Relaxed structures from a DFT study of interstitial O near the interface of amorphous Al2O3 on amorphous InGaZnO4

They can include metastable forms and reference structures, such as a clean host or a free molecule. Learned potentials proposed many of the starting structures, and made any amorphous part.

A periodic cell (Al52Ga20In20O159Zn20, charge +1, net moment 1 μB), relaxed in r2SCAN:
271
Lattice="11 0 0 0 11 0 0 0 25.6374" pbc="T T T"
O 7.575 9.486 0.231
Ga 8.311 3.759 0.312
O 0.287 9.93 0.26
In 2.581 3.952 0.506
Zn 6.965 0.26 0.7
Zn 3.559 0.547 0.696
O 5.713 7.19 0.674
In 9.416 9.102 1.046
Ga 5.701 5.303 1.077
O 8.981 5.337 1.091
In 3.586 7.515 1.09
O 5.854 3.238 1.179
In 10.959 6.154 1.171
O 1.402 7.731 1.156
O 3.848 5.386 1.338
O 9.098 2.668 1.604
Zn 0 2.912 1.647
O 3.346 9.837 1.633
O 3.103 2.205 1.665
O 0.427 0.989 1.753
Zn 1.471 9.654 1.854
O 0.941 4.489 2.188
O 5.834 0.3 2.375
O 8.786 10.632 2.438
O 9.642 7.562 2.534
Ga 5.785 2.134 2.575
O 6.399 5.561 2.868
Zn 8.451 5.834 2.937
Ga 10.359 0.323 3.073
O 4.289 7.708 3.098
Ga 2.842 2.027 3.456
Zn 8.853 2.898 3.495
O 0.391 9.751 3.498
In 4.256 9.892 3.528
O 1.033 6.725 3.737
O 7.152 2.135 3.829
O 4.593 2.707 3.901
Zn 4.973 4.716 3.952
Ga 1.329 4.882 3.981
Ga 10.724 8.005 3.97
In 7.36 10.933 4.1
O 9.382 4.569 4.235
O 2.916 0.391 4.252
Zn 2.86 7.129 4.266
In 6.031 7.334 4.275
O 1.627 3.019 4.361
O 10.1 1.487 4.474
O 6.018 9.397 4.478
O 3.202 5.202 4.579
O 7.935 6.914 4.968
Zn 1.572 10.182 5.047
O 2.938 8.837 5.135
O 8.761 10.062 5.423
Ga 5.751 2.455 5.478
O 6.171 4.273 5.534
Zn 0.144 2.952 5.655
O 10.669 8.177 5.777
O 6.596 0.912 5.922
O 0.862 4.913 5.92
In 8.295 5.01 5.923
O 5.056 6.831 6.109
In 9.758 0.542 6.431
In 2.808 4.084 6.396
In 8.662 8.249 6.549
O 4.175 2.389 6.589
Zn 0.305 6.563 6.704
O 0.801 10.761 6.74
In 3.867 8.282 6.931
Zn 2.777 0.931 7.01
O 9.777 2.611 7.037
O 1.544 2.526 7.161
Zn 5.694 5.381 7.31
O 9.423 6.318 7.311
O 4.152 10.393 7.272
O 1.73 7.7 7.609
In 6.35 10.846 7.642
O 7.038 8.846 7.74
O 7.496 4.428 7.77
Ga 0.777 9.303 7.897
O 8.448 0.415 8.102
O 4.008 4.543 8.1
In 8.124 2.556 8.485
Ga 4.407 2.679 8.53
O 6.101 1.904 8.603
O 10.112 9.043 8.693
In 0.274 3.006 8.764
Zn 8.671 5.518 8.95
O 4.195 8.321 9.046
O 3.318 1.153 9.064
O 5.931 6.109 9.181
Ga 3.867 10.218 9.171
O 1.945 9.763 9.343
O 10.958 1.143 9.638
O 9.496 3.813 9.648
Zn 2.163 7.628 9.575
In 6.35 8.135 9.566
O 5.666 10.438 9.796
In 9.386 10.868 9.92
O 1.71 3.835 10.025
Zn 1.683 0.54 10.1
Ga 4.564 5.253 10.069
O 8.326 7.055 10.125
O 4.554 3.379 10.348
O 0.436 6.842 10.342
Ga 9.979 7.909 10.279
Zn 6.128 1.339 10.504
O 8.094 1.471 10.535
O 3.122 6.391 10.706
Ga 2.958 3.003 11.221
O 9.863 9.427 11.369
In 1.145 5.228 11.528
Zn 7.297 5.987 11.602
O 2.291 1.372 11.714
In 9.178 2.793 11.678
Ga 4.269 7.485 11.734
O 5.955 8.427 11.723
O 5.362 5.806 11.793
O 3.42 9.323 11.755
Zn 5.165 10.3 12.113
O 5.263 1.21 12.183
O 0.025 3.36 12.322
O 8.156 4.466 12.357
O 2.822 4.249 12.559
O 10.213 0.8 12.735
O 8.464 7.192 12.783
Ga 0.935 1.511 12.92
Ga 10.591 9.902 13.057
O 0.802 8.347 13.263
Ga 2.458 9.281 13.297
Zn 4.421 4.905 13.383
O 0.374 5.588 13.448
O 4.199 7.552 13.572
Ga 5.952 1.984 13.663
O 7.83 2.122 13.702
O 7.935 7.929 13.733
Ga 6.028 8.28 13.784
O 1.373 10.756 13.842
O 5.904 3.793 13.939
Al 7.747 4.05 14.034
Al 0.056 3.981 14.125
O 6.003 10.1 14.051
O 0.971 2.479 14.403
Al 0.607 6.994 14.407
O 9.562 9.997 14.57
O 9.41 3.753 14.848
In 9.278 1.098 14.878
O 7.445 5.551 15.063
O 3.062 9.219 15.07
O 5.317 1.445 15.355
O 4.164 5.652 15.357
O 2.023 6.713 15.375
O 10.205 7.212 15.426
Al 3.707 7.488 15.386
O 5.746 7.57 15.525
Al 6.11 10.877 15.644
Al 1.887 10.405 15.685
O 3.076 3.383 15.847
Al 5.835 5.702 15.943
Al 9.838 8.92 15.925
O 0.664 4.295 15.988
Al 2.463 5.049 16.016
Al 8.68 6.464 16.021
Al 1.425 2.522 16.119
O 7.757 0.291 16.208
O 2.222 0.97 16.302
Al 4.606 2.745 16.424
O 0.436 9.604 16.398
O 10.529 1.881 16.51
O 8.29 8.201 16.476
Al 9.794 3.569 16.695
O 5.757 4.077 16.812
O 5.533 9.735 16.858
Al 6.609 8.231 17.027
O 8.076 2.798 17.248
O 8.957 5.147 17.195
O 3.835 7.658 17.296
O 6.688 6.338 17.481
Al 7.298 4.331 17.665
O 2.7 10.133 17.683
Al 7.869 1.131 17.781
O 2.448 5.252 17.789
O 4.288 1.897 17.927
Al 4.167 9.286 17.876
O 1.544 2.591 18.051
Al 0.942 9.564 18.133
Al 2.621 1.026 18.155
Al 2.701 6.859 18.402
O 10.331 3.521 18.509
O 1.353 7.93 18.603
O 6.479 0.522 18.681
Al 10.876 1.788 18.651
Al 1.164 4.307 18.675
O 10.212 9.099 18.701
O 0.876 0.219 18.832
O 9.31 0.807 18.756
O 6.779 8.491 18.788
O 0.133 5.741 18.98
Al 7.231 6.768 19.219
Al 9.474 5.029 19.284
O 7.513 4.693 19.387
O 8.957 6.807 19.415
Al 10.687 7.44 19.359
Al 5.103 1.494 19.489
O 4.547 9.317 19.651
Al 9.461 10.324 19.712
Al 6.376 9.967 19.837
O 3.327 0.862 19.896
O 3.482 6.708 19.97
O 1.931 4.226 20.349
O 5.964 6.364 20.392
O 0.458 1.933 20.45
O 5.977 2.781 20.474
O 7.976 10.21 20.566
Al 0.974 0.214 20.739
Al 6.166 4.597 20.818
Al 4.861 7.747 20.774
O 5.545 0.334 20.907
O 2.047 9.754 20.865
O 9.799 4.672 21.001
Al 3.747 10.448 20.977
Al 2.973 5.461 21.102
O 0.102 7.475 21.082
O 10.431 10.424 21.132
Al 1.327 2.994 21.493
O 6.21 8.766 21.49
O 4.402 4.566 21.671
Al 6.597 1.636 21.837
Al 1.663 8.178 21.811
Al 0.078 5.769 21.867
O 3.62 8.258 22.02
O 1.852 6.284 22.183
Al 7.594 9.609 22.18
O 8.262 2.326 22.268
O 7.196 4.844 22.328
Al 8.865 4.169 22.421
O 2.723 2.445 22.506
O 1.012 0.495 22.554
O 0.508 3.992 22.665
O 3.867 10.918 22.79
Al 4.159 3.36 22.94
Al 10.617 10.261 22.905
O 6.986 0.098 23.04
O 9.073 9.08 23.021
O 9.806 5.923 23.142
O 5.619 2.382 23.151
Al 2.483 0.858 23.33
O 0.785 8.885 23.306
O 5.034 6.449 23.617
Al 6.587 5.766 23.721
Al 4.152 7.919 23.651
Al 9.293 7.46 23.783
Al 5.35 10.832 23.773
Al 8.708 1.714 23.889
O 10.01 0.538 24.218
O 9.333 3.529 24.21
O 7.589 7.17 24.206
Al 0.116 3.955 24.345
O 5.365 9.126 24.273
O 4.071 3.478 24.705
O 2.84 8.057 24.788
O 2.159 0.543 24.991
Al 5.723 2.642 25.037
Al 1.058 8.411 25.036
O 6.708 4.615 25.107
O 7.511 1.958 25.199
O 1.011 5.17 25.23
O 10.283 7.676 25.247
Al 6.565 8.223 25.216
O 5.207 0.813 25.261
O 0.61 2.598 25.36
Al 0.456 0.763 25.521

A periodic cell (Al52Ga20In20O159Zn20, charge +2), relaxed in r2SCAN:
271
Lattice="11 0 0 0 11 0 0 0 25.6374" pbc="T T T"
O 7.577 9.49 0.238
Ga 8.311 3.761 0.311
O 0.289 9.931 0.26
In 2.589 3.958 0.513
Zn 6.961 0.263 0.701
Zn 3.56 0.55 0.698
O 5.712 7.192 0.675
Ga 5.705 5.306 1.086
O 8.986 5.338 1.091
In 3.59 7.519 1.096
In 9.419 9.107 1.052
O 5.86 3.243 1.184
In 10.963 6.156 1.173
O 1.405 7.733 1.164
O 3.852 5.39 1.354
O 9.108 2.679 1.608
Zn 0.011 2.914 1.649
O 3.351 9.838 1.64
O 3.112 2.208 1.672
O 0.434 0.991 1.756
Zn 1.475 9.66 1.852
O 0.95 4.494 2.196
O 5.838 0.304 2.385
O 8.793 10.636 2.449
O 9.648 7.566 2.54
Ga 5.791 2.14 2.581
O 6.407 5.57 2.878
Zn 8.456 5.842 2.934
Ga 10.366 0.33 3.078
O 4.303 7.713 3.11
Ga 2.856 2.032 3.462
Zn 8.86 2.905 3.497
O 0.4 9.758 3.502
In 4.271 9.899 3.528
O 7.159 2.14 3.834
O 1.034 6.729 3.755
O 4.603 2.718 3.911
Zn 4.982 4.725 3.96
Ga 1.344 4.886 3.986
Ga 10.729 8.016 3.973
In 7.364 10.938 4.103
O 9.388 4.576 4.235
O 2.94 0.402 4.27
Zn 2.857 7.146 4.255
In 6.037 7.339 4.297
O 1.65 3.029 4.373
O 10.114 1.499 4.481
O 6.022 9.404 4.502
O 3.218 5.223 4.602
O 7.948 6.929 4.973
Zn 1.587 10.193 5.04
O 2.951 8.844 5.143
O 8.766 10.072 5.432
Ga 5.765 2.465 5.48
O 6.184 4.281 5.548
Zn 0.16 2.956 5.659
O 10.684 8.2 5.785
O 6.612 0.927 5.932
O 0.873 4.912 5.928
In 8.296 5.021 5.914
O 5.111 6.834 6.17
In 9.765 0.552 6.432
In 2.822 4.096 6.406
In 8.671 8.261 6.549
O 4.19 2.407 6.61
Zn 0.321 6.57 6.68
O 0.818 10.78 6.736
In 3.879 8.281 6.932
Zn 2.791 0.932 7.01
O 9.791 2.619 7.052
O 1.563 2.534 7.172
O 9.444 6.329 7.299
O 4.175 10.388 7.29
Zn 5.732 5.381 7.359
O 1.744 7.7 7.595
In 6.359 10.849 7.639
O 7.513 4.457 7.783
O 7.054 8.854 7.753
Ga 0.786 9.305 7.863
O 8.453 0.427 8.11
O 4.032 4.567 8.132
In 8.126 2.567 8.481
Ga 4.41 2.671 8.544
O 6.108 1.902 8.617
O 10.126 9.063 8.681
In 0.28 2.999 8.766
Zn 8.744 5.529 8.935
O 3.326 1.138 9.071
O 4.221 8.298 9.055
Ga 3.875 10.201 9.184
O 5.984 6.058 9.34
O 1.953 9.746 9.328
Zn 2.132 7.63 9.56
In 6.357 8.147 9.569
O 10.962 1.15 9.669
O 9.499 3.819 9.658
O 5.673 10.423 9.832
In 9.389 10.875 9.921
O 1.71 3.837 10.026
Zn 1.686 0.519 10.094
Ga 4.482 5.234 10.064
O 8.335 7.078 10.093
Ga 9.986 7.925 10.246
O 0.413 6.828 10.317
O 4.537 3.363 10.363
Zn 6.133 1.344 10.51
O 8.097 1.486 10.544
O 3.073 6.395 10.695
Ga 2.937 2.987 11.228
Zn 7.14 5.868 11.365
O 9.854 9.418 11.373
In 1.127 5.229 11.523
O 2.281 1.354 11.715
In 9.173 2.809 11.68
Ga 4.231 7.477 11.726
O 3.423 9.336 11.735
O 5.26 5.784 11.841
O 5.948 8.388 11.758
Zn 5.177 10.295 12.079
O 5.275 1.204 12.191
O 0.004 3.373 12.325
O 8.125 4.542 12.336
O 2.79 4.232 12.565
O 8.384 7.077 12.676
O 10.216 0.788 12.761
Ga 0.942 1.493 12.934
Ga 10.617 9.885 13.053
O 0.822 8.337 13.262
Ga 2.492 9.26 13.306
Zn 4.376 4.87 13.413
O 0.375 5.597 13.448
O 4.111 7.594 13.568
Ga 5.97 1.992 13.656
O 7.856 2.159 13.66
O 7.908 7.625 13.711
Ga 5.969 8.266 13.764
O 1.375 10.742 13.841
O 5.915 3.803 13.934
Al 7.746 4.08 14.026
O 6.053 10.076 14.035
Al 0.058 3.99 14.124
O 0.987 2.496 14.39
Al 0.613 6.995 14.417
O 9.517 9.929 14.523
In 9.278 1.066 14.848
O 9.401 3.805 14.835
O 7.44 5.584 15.055
O 3.064 9.233 15.094
O 5.336 1.442 15.341
O 4.154 5.658 15.348
O 2.013 6.717 15.404
O 10.208 7.209 15.434
Al 3.685 7.495 15.399
O 5.734 7.571 15.501
Al 6.12 10.866 15.632
Al 1.882 10.412 15.686
O 3.079 3.386 15.844
Al 5.82 5.71 15.948
Al 9.831 8.919 15.925
O 0.663 4.295 15.987
Al 2.454 5.046 16.025
Al 8.687 6.466 16.037
Al 1.419 2.522 16.112
O 7.769 0.284 16.19
O 2.222 0.976 16.298
Al 4.606 2.738 16.417
O 0.416 9.628 16.39
O 10.512 1.881 16.463
O 8.277 8.202 16.455
Al 9.78 3.561 16.683
O 5.757 4.079 16.796
O 5.529 9.733 16.845
Al 6.6 8.232 17.021
O 8.066 2.792 17.236
O 8.941 5.14 17.192
O 3.842 7.658 17.299
O 6.676 6.347 17.473
Al 7.288 4.318 17.67
O 2.692 10.134 17.681
Al 7.873 1.125 17.77
O 2.447 5.249 17.795
O 4.288 1.895 17.919
Al 4.163 9.292 17.874
O 1.531 2.588 18.046
Al 0.933 9.569 18.127
Al 2.618 1.028 18.154
Al 2.698 6.862 18.401
O 10.319 3.515 18.5
O 1.341 7.927 18.579
O 6.48 0.52 18.668
O 9.312 0.806 18.75
Al 10.874 1.789 18.674
Al 1.161 4.302 18.674
O 10.203 9.098 18.692
O 0.872 0.22 18.835
O 6.782 8.495 18.779
O 0.123 5.734 18.974
Al 7.223 6.773 19.216
Al 9.462 5.02 19.288
Al 10.681 7.439 19.34
O 7.508 4.695 19.384
O 8.954 6.805 19.406
Al 5.106 1.496 19.484
O 4.547 9.32 19.647
Al 9.459 10.324 19.711
Al 6.377 9.967 19.835
O 3.325 0.868 19.891
O 3.471 6.715 19.971
O 1.919 4.228 20.349
O 5.955 6.365 20.385
O 0.455 1.933 20.457
O 5.976 2.784 20.47
O 7.976 10.214 20.566
Al 0.977 0.21 20.742
Al 6.157 4.599 20.823
Al 4.856 7.75 20.777
O 5.546 0.337 20.898
O 2.054 9.754 20.861
O 9.794 4.669 21.003
Al 3.753 10.459 20.974
Al 2.97 5.46 21.097
O 0.115 7.464 21.064
O 10.437 10.412 21.128
Al 1.326 2.993 21.5
O 6.209 8.768 21.483
O 4.394 4.566 21.669
Al 6.594 1.638 21.838
Al 1.675 8.188 21.817
Al 0.071 5.756 21.876
O 3.618 8.254 22.026
O 1.842 6.288 22.175
Al 7.591 9.611 22.181
O 8.259 2.328 22.269
O 7.19 4.848 22.328
Al 8.854 4.166 22.424
O 2.721 2.446 22.509
O 1.013 0.492 22.553
O 0.51 3.999 22.668
O 3.87 10.92 22.787
Al 4.157 3.363 22.945
Al 10.615 10.261 22.906
O 6.982 0.1 23.038
O 9.072 9.08 23.019
O 9.8 5.933 23.137
O 5.618 2.387 23.151
Al 2.484 0.857 23.332
O 0.783 8.88 23.303
O 5.03 6.446 23.614
Al 6.585 5.769 23.726
Al 4.155 7.918 23.658
Al 9.289 7.463 23.791
Al 5.349 10.833 23.777
Al 8.708 1.714 23.89
O 10.011 0.538 24.215
O 9.335 3.532 24.208
O 7.587 7.174 24.211
O 5.367 9.127 24.276
Al 0.119 3.952 24.35
O 4.073 3.482 24.709
O 2.839 8.057 24.791
O 2.161 0.541 24.992
Al 5.725 2.647 25.04
Al 1.058 8.411 25.038
O 6.71 4.617 25.11
O 7.514 1.962 25.202
O 1.014 5.169 25.233
Al 6.567 8.228 25.223
O 5.209 0.816 25.264
O 10.285 7.677 25.25
O 0.611 2.595 25.362
Al 0.458 0.763 25.523

A periodic cell (Al52Ga20In20O159Zn20, charge +2, net moment 2 μB), relaxed in r2SCAN:
271
Lattice="11 0 0 0 11 0 0 0 25.6374" pbc="T T T"
O 7.575 9.486 0.248
Ga 8.311 3.761 0.319
O 0.288 9.929 0.269
In 2.59 3.955 0.514
Zn 6.957 0.262 0.691
Zn 3.56 0.544 0.697
O 5.711 7.191 0.68
Ga 5.707 5.307 1.091
O 8.982 5.339 1.103
In 3.59 7.515 1.101
In 9.417 9.1 1.058
O 5.868 3.242 1.191
In 10.959 6.153 1.173
O 1.404 7.728 1.169
O 3.853 5.386 1.362
O 9.105 2.67 1.611
Zn 0.007 2.916 1.649
O 3.354 9.835 1.646
O 3.121 2.205 1.672
O 0.442 0.993 1.762
Zn 1.477 9.653 1.854
O 0.948 4.493 2.204
O 5.847 0.298 2.388
O 8.805 10.625 2.463
Ga 5.799 2.134 2.584
O 9.652 7.564 2.555
O 6.41 5.568 2.889
Zn 8.462 5.836 2.946
Ga 10.377 0.328 3.081
O 4.307 7.709 3.119
Ga 2.864 2.025 3.46
Zn 8.859 2.903 3.497
O 0.412 9.756 3.513
In 4.285 9.894 3.529
O 7.163 2.131 3.845
O 1.041 6.73 3.775
O 4.61 2.713 3.917
Zn 4.99 4.716 3.968
Ga 1.354 4.886 3.988
Ga 10.735 8.019 3.986
In 7.374 10.928 4.106
O 2.957 0.397 4.273
O 9.388 4.568 4.251
Zn 2.862 7.149 4.267
In 6.041 7.329 4.311
O 1.67 3.028 4.381
O 10.122 1.495 4.486
O 6.034 9.393 4.505
O 3.228 5.224 4.613
O 7.951 6.92 4.997
Zn 1.607 10.192 5.041
O 2.968 8.84 5.167
O 8.768 10.064 5.447
Ga 5.771 2.45 5.483
Zn 0.158 2.951 5.649
O 6.192 4.265 5.564
O 10.692 8.196 5.804
O 6.607 0.907 5.937
O 0.874 4.899 5.928
In 8.304 5.013 5.935
O 5.133 6.829 6.2
In 9.772 0.549 6.435
In 2.822 4.073 6.398
O 4.194 2.391 6.621
In 8.674 8.255 6.565
Zn 0.321 6.551 6.68
O 0.825 10.77 6.737
Zn 2.792 0.912 7.031
O 9.786 2.62 7.049
In 3.883 8.26 6.958
O 1.564 2.516 7.169
O 9.45 6.325 7.324
O 4.191 10.362 7.323
Zn 5.739 5.356 7.366
O 1.748 7.677 7.6
In 6.365 10.835 7.65
O 7.516 4.465 7.812
O 7.067 8.845 7.791
Ga 0.774 9.28 7.842
O 8.455 0.422 8.109
O 4.029 4.564 8.131
In 8.13 2.563 8.485
Ga 4.411 2.653 8.549
O 6.11 1.886 8.626
O 10.118 9.045 8.681
In 0.283 2.988 8.76
Zn 8.777 5.529 8.966
O 3.33 1.116 9.082
O 4.245 8.27 9.093
Ga 3.878 10.172 9.213
O 1.948 9.717 9.316
O 5.983 6.02 9.402
O 10.971 1.13 9.639
Zn 2.071 7.622 9.568
In 6.371 8.126 9.601
O 9.51 3.807 9.66
O 5.675 10.404 9.883
In 9.393 10.871 9.92
O 1.712 3.828 10.018
Ga 4.415 5.226 10.045
Zn 1.682 0.488 10.092
O 8.305 7.068 10.169
O 0.367 6.8 10.322
Ga 9.963 7.927 10.258
O 4.526 3.361 10.357
Zn 6.145 1.356 10.523
O 8.103 1.474 10.54
O 3.021 6.387 10.684
Ga 2.931 2.967 11.225
Zn 7.045 5.687 11.254
O 9.881 9.429 11.377
In 1.1 5.203 11.524
O 2.27 1.338 11.706
In 9.161 2.797 11.694
Ga 4.194 7.465 11.704
O 3.409 9.35 11.711
O 5.925 8.376 11.833
O 5.191 5.786 11.855
Zn 5.135 10.342 12.036
O 5.251 1.249 12.188
O 10.996 3.377 12.325
O 8.098 4.52 12.289
O 2.762 4.206 12.562
O 10.218 0.802 12.756
Ga 0.946 1.497 12.936
O 8.775 7.155 12.872
Ga 10.642 9.911 13.066
O 0.814 8.334 13.279
Ga 2.502 9.227 13.316
Zn 4.339 4.844 13.417
O 8.138 8.014 13.441
O 0.362 5.601 13.457
O 3.966 7.631 13.55
Ga 5.957 2.01 13.665
O 7.838 2.157 13.654
Ga 5.798 8.357 13.76
O 1.387 10.738 13.835
O 5.905 3.823 13.945
Al 7.741 4.107 13.996
O 6.008 10.136 14.029
Al 0.052 3.988 14.127
O 0.991 2.498 14.39
Al 0.595 6.994 14.436
O 9.552 9.962 14.547
O 9.392 3.789 14.82
In 9.262 1.089 14.851
O 7.454 5.621 15
O 3.065 9.244 15.12
O 4.143 5.678 15.335
O 5.322 1.465 15.351
O 1.982 6.717 15.439
O 10.181 7.219 15.441
Al 3.638 7.493 15.42
O 5.733 7.583 15.427
Al 6.102 10.894 15.642
Al 1.88 10.424 15.687
O 3.071 3.396 15.844
Al 5.836 5.7 15.884
Al 9.837 8.937 15.948
O 0.651 4.294 15.988
Al 2.439 5.046 16.038
Al 1.411 2.523 16.117
Al 8.652 6.474 16.057
O 7.756 0.286 16.188
O 2.225 0.983 16.303
Al 4.597 2.754 16.427
O 8.255 8.232 16.41
O 0.431 9.627 16.397
O 10.51 1.882 16.46
Al 9.776 3.559 16.679
O 5.757 4.094 16.777
O 5.512 9.73 16.824
Al 6.589 8.246 16.994
O 8.06 2.78 17.231
O 8.925 5.128 17.18
O 3.848 7.655 17.3
O 6.685 6.378 17.412
Al 7.284 4.302 17.657
O 2.697 10.144 17.697
Al 7.866 1.117 17.773
O 2.451 5.246 17.804
O 4.284 1.914 17.931
Al 4.162 9.293 17.879
O 1.524 2.594 18.049
Al 0.943 9.572 18.135
Al 2.616 1.035 18.163
Al 2.7 6.859 18.41
O 10.306 3.513 18.498
O 1.348 7.93 18.583
O 6.466 0.514 18.661
O 9.307 0.802 18.747
Al 10.867 1.792 18.681
Al 1.153 4.308 18.681
O 10.202 9.098 18.676
O 0.868 0.225 18.838
O 6.77 8.501 18.756
O 0.114 5.738 18.948
Al 7.213 6.776 19.189
Al 9.458 5.03 19.274
Al 10.681 7.436 19.34
O 7.489 4.708 19.362
O 8.944 6.812 19.371
Al 5.103 1.498 19.492
O 4.544 9.319 19.649
Al 9.46 10.318 19.708
Al 6.372 9.964 19.833
O 3.325 0.87 19.898
O 3.467 6.715 19.98
O 1.911 4.234 20.356
O 5.95 6.37 20.367
O 0.45 1.936 20.46
O 5.981 2.786 20.471
O 7.975 10.205 20.557
Al 0.972 0.213 20.745
Al 6.153 4.606 20.818
Al 4.852 7.749 20.78
O 5.548 0.338 20.899
O 2.046 9.754 20.86
O 9.785 4.686 20.991
Al 3.745 10.452 20.978
Al 2.961 5.465 21.111
O 0.101 7.471 21.061
O 10.43 10.418 21.128
Al 1.317 2.999 21.504
O 6.209 8.765 21.479
O 4.393 4.569 21.669
Al 6.598 1.643 21.841
Al 1.658 8.179 21.811
Al 0.068 5.775 21.867
O 3.615 8.264 22.026
O 1.84 6.288 22.192
Al 7.59 9.611 22.177
O 8.263 2.336 22.274
O 7.189 4.854 22.324
Al 8.862 4.182 22.424
O 2.713 2.454 22.517
O 1.01 0.493 22.555
O 0.485 3.995 22.666
O 3.867 10.926 22.787
Al 4.156 3.366 22.946
Al 10.612 10.26 22.907
O 6.981 0.1 23.034
O 9.068 9.083 23.022
O 9.794 5.932 23.137
O 5.617 2.389 23.152
Al 2.48 0.861 23.334
O 0.778 8.881 23.307
O 5.03 6.453 23.613
Al 6.583 5.77 23.726
Al 4.149 7.923 23.657
Al 9.287 7.465 23.79
Al 5.348 10.836 23.773
Al 8.714 1.724 23.894
O 10.012 0.541 24.221
O 9.332 3.538 24.22
O 7.585 7.174 24.215
O 5.364 9.13 24.277
Al 0.117 3.953 24.352
O 4.075 3.484 24.712
O 2.838 8.06 24.798
O 2.16 0.54 24.994
Al 5.728 2.651 25.041
Al 1.057 8.411 25.039
O 6.707 4.617 25.112
O 7.513 1.961 25.203
O 1.014 5.166 25.239
Al 6.564 8.228 25.224
O 5.209 0.817 25.264
O 10.282 7.676 25.254
O 0.612 2.596 25.366
Al 0.457 0.762 25.526
